Relaxed crystal structures

As2TeSe6 (C2/m), relaxed in r2SCAN+rVV10:
{"group": "C2/m", "cell": {"a": 16.197, "b": 3.712, "c": 7.489, "beta": 103.82}, "sites": [["As", "4i", 0.3286, 0, 0.6611], ["Te", "2a", 0, 0, 0], ["Se", "4i", 0.1662, 0, 0.5869], ["Se", "4i", 0.1763, 0, 0.0881], ["Se", "4i", 0.4977, 0, 0.2709]]}

As4Se4 (P21/c), relaxed in r2SCAN+rVV10:
{"group": "P2_1/c", "cell": {"a": 6.755, "b": 13.881, "c": 10.012, "beta": 113.58}, "sites": [["As", "4e", 0.0645, 0.1394, 0.4271], ["As", "4e", 0.1432, 0.0179, 0.887], ["As", "4e", 0.1658, 0.6611, 0.4638], ["As", "4e", 0.3502, 0.6309, 0.1752], ["Se", "4e", 0.1151, 0.2317, 0.242], ["Se", "4e", 0.1531, 0.5104, 0.847], ["Se", "4e", 0.411, 0.0245, 0.7878], ["Se", "4e", 0.4472, 0.7182, 0.398]]}

Pb2As2Te5 (P-3m1), relaxed in r2SCAN+rVV10:
{"group": "P-3m1", "cell": {"a": 4.269, "c": 17.397}, "sites": [["Pb", "2d", "1/3", "2/3", 0.1172], ["As", "2c", 0, 0, 0.336], ["Te", "1a", 0, 0, 0], ["Te", "2d", "1/3", "2/3", 0.4196], ["Te", "2d", "1/3", "2/3", 0.7659]]}

InAsTe3 (Cm), relaxed in r2SCAN+rVV10:
{"group": "Cm", "cell": {"a": 7.212, "b": 4.177, "c": 10.242, "beta": 104.9}, "sites": [["In", "2a", 0.3933, 0, 0.1799], ["As", "2a", 0.5919, 0, 0.7981], ["Te", "2a", 1.0046, 0, 0.9837], ["Te", "2a", 0.7842, 0, 0.3366], ["Te", "2a", 0.213, 0, 0.6461]]}
